Relaxed surfaces of TiNbPd8 (Amm2)

Miller indices refer to the conventional cell with roughly a = 3.9 Å, b = 3.9 Å, c = 19.6 Å. A slab's termination, or an adsorbate's site, needn't be the most stable one. Unless it was free, the lattice is the bulk crystal's, which may come from another functional.

A (001) slab (1 Nb, 8 Pd and 1 Ti atoms), relaxed in RPBE with the first 2 atoms held:
10
Lattice="3.9669 0 0 0 3.9994 0 0 0 22.6851" pbc="T T F"
Pd 1.983 0 11.343
Pd 0 2 11.333
Pd 1.983 0 7.457
Pd 0 2 7.463
Pd 0 0 9.318
Nb 1.983 2 9.38
Ti 0 0 13.363
Pd 1.983 2 13.359
Pd 1.983 0 15.216
Pd 0 2 15.224

A (001) slab with H added as an adsorbate (1 H, 2 Nb, 16 Pd and 2 Ti atoms), relaxed in RPBE with the first 12 atoms held:
21
Lattice="3.9669 3.9994 0 -3.9669 3.9994 0 0 0 22.6851" pbc="T T F"
Pd 0 2 6.213
Pd -1.983 3.999 6.207
Pd 1.983 3.999 6.207
Pd 0 5.999 6.213
Pd 0 0 8.068
Nb -1.983 2 8.13
Nb 1.983 2 8.13
Pd 0 3.999 8.068
Pd 0 2 10.083
Pd -1.983 3.999 10.093
Pd 1.983 3.999 10.093
Pd 0 5.999 10.083
Ti 0 0 12.08
Pd -1.983 2 12.116
Pd 1.983 2 12.088
Ti 0 3.999 12.08
Pd 0.004 2 13.981
Pd -1.983 4 13.972
Pd 1.983 3.999 13.972
Pd -0.004 5.999 13.981
H 1.983 2 14.313

A (001) slab with H added as an adsorbate (1 H, 2 Nb, 16 Pd and 2 Ti atoms), relaxed in RPBE with the first 12 atoms held:
21
Lattice="3.9669 3.9994 0 -3.9669 3.9994 0 0 0 22.6851" pbc="T T F"
Pd 0 2 6.211
Pd -1.983 3.999 6.219
Pd 1.983 3.999 6.219
Pd 0 5.999 6.211
Ti 0 0 8.073
Pd -1.983 2 8.076
Pd 1.983 2 8.076
Ti 0 3.999 8.073
Pd 0 2 10.102
Pd -1.983 3.999 10.092
Pd 1.983 3.999 10.092
Pd 0 5.999 10.102
Nb -1.983 2 12.019
Nb 1.983 2 12.019
Pd 0 0 12.091
Pd 0 3.999 12.137
Pd 0 1.997 13.984
Pd -1.991 3.999 13.991
Pd 1.991 3.999 13.991
Pd 0 6.002 13.984
H 0 0 14.368

A (001) slab with H added as an adsorbate (1 H, 2 Nb, 16 Pd and 2 Ti atoms), relaxed in RPBE with the first 12 atoms held:
21
Lattice="3.9669 3.9994 0 -3.9669 3.9994 0 0 0 22.6851" pbc="T T F"
Pd 0 2 6.213
Pd -1.983 3.999 6.207
Pd 1.983 3.999 6.207
Pd 0 5.999 6.213
Pd 0 0 8.068
Nb -1.983 2 8.13
Nb 1.983 2 8.13
Pd 0 3.999 8.068
Pd 0 2 10.083
Pd -1.983 3.999 10.093
Pd 1.983 3.999 10.093
Pd 0 5.999 10.083
Ti -3.961 3.999 11.965
Ti -0.034 3.999 11.993
Pd 2.016 2.037 12.191
Pd 2.016 5.962 12.191
Pd -2.438 3.999 13.986
Pd 0.035 2.473 14.078
Pd 2.583 3.999 14.128
Pd 0.035 5.526 14.078
H 0.783 3.999 14.639

A (001) slab with OH added as an adsorbate (1 H, 2 Nb, 1 O, 16 Pd and 2 Ti atoms), relaxed in RPBE with the first 12 atoms held:
22
Lattice="3.9669 3.9994 0 -3.9669 3.9994 0 0 0 22.6851" pbc="T T F"
Pd 0 2 6.211
Pd -1.983 3.999 6.219
Pd 1.983 3.999 6.219
Pd 0 5.999 6.211
Ti 0 0 8.073
Pd -1.983 2 8.076
Pd 1.983 2 8.076
Ti 0 3.999 8.073
Pd 0 2 10.102
Pd -1.983 3.999 10.092
Pd 1.983 3.999 10.092
Pd 0 5.999 10.102
Nb 1.985 2 12.024
Nb -2.003 2.019 12.089
Pd -3.923 3.956 12.128
Pd -0.02 4.019 12.1
Pd -0.022 2.006 13.936
Pd 1.979 4.027 13.941
Pd -2.009 4.039 14.04
Pd -0.039 6.028 14.034
O -0.849 4.865 15.711
H -0.194 4.214 16.019

A (001) slab with OH added as an adsorbate (1 H, 2 Nb, 1 O, 16 Pd and 2 Ti atoms), relaxed in RPBE with the first 12 atoms held:
22
Lattice="3.9669 3.9994 0 -3.9669 3.9994 0 0 0 22.6851" pbc="T T F"
Pd 0 2 6.213
Pd -1.983 3.999 6.207
Pd 1.983 3.999 6.207
Pd 0 5.999 6.213
Pd 0 0 8.068
Nb -1.983 2 8.13
Nb 1.983 2 8.13
Pd 0 3.999 8.068
Pd 0 2 10.083
Pd -1.983 3.999 10.093
Pd 1.983 3.999 10.093
Pd 0 5.999 10.083
Pd 1.927 1.945 12.116
Pd -1.952 2.031 12.1
Ti -3.943 4.021 12.129
Ti -0.001 4.002 12.081
Pd 2.009 4.003 13.912
Pd 0.001 6.031 13.918
Pd -1.96 4.045 14.041
Pd 0.042 2.025 14.05
O -1.174 2.826 15.658
H -1.835 2.169 15.943

A (001) slab with OH added as an adsorbate (1 H, 2 Nb, 1 O, 16 Pd and 2 Ti atoms), relaxed in RPBE with the first 12 atoms held:
22
Lattice="3.9669 3.9994 0 -3.9669 3.9994 0 0 0 22.6851" pbc="T T F"
Pd 0 2 6.213
Pd -1.983 3.999 6.207
Pd 1.983 3.999 6.207
Pd 0 5.999 6.213
Pd 0 0 8.068
Nb -1.983 2 8.13
Nb 1.983 2 8.13
Pd 0 3.999 8.068
Pd 0 2 10.083
Pd -1.983 3.999 10.093
Pd 1.983 3.999 10.093
Pd 0 5.999 10.083
Pd -1.983 2.065 12.122
Ti -3.942 3.984 12.112
Ti -0.025 3.984 12.112
Pd -1.983 5.977 12.089
Pd 1.983 3.996 13.901
Pd 0 1.944 13.985
Pd -1.983 3.958 14.03
Pd 0 5.943 13.985
H 1.983 2.139 15.728
O -1.983 5.161 15.719
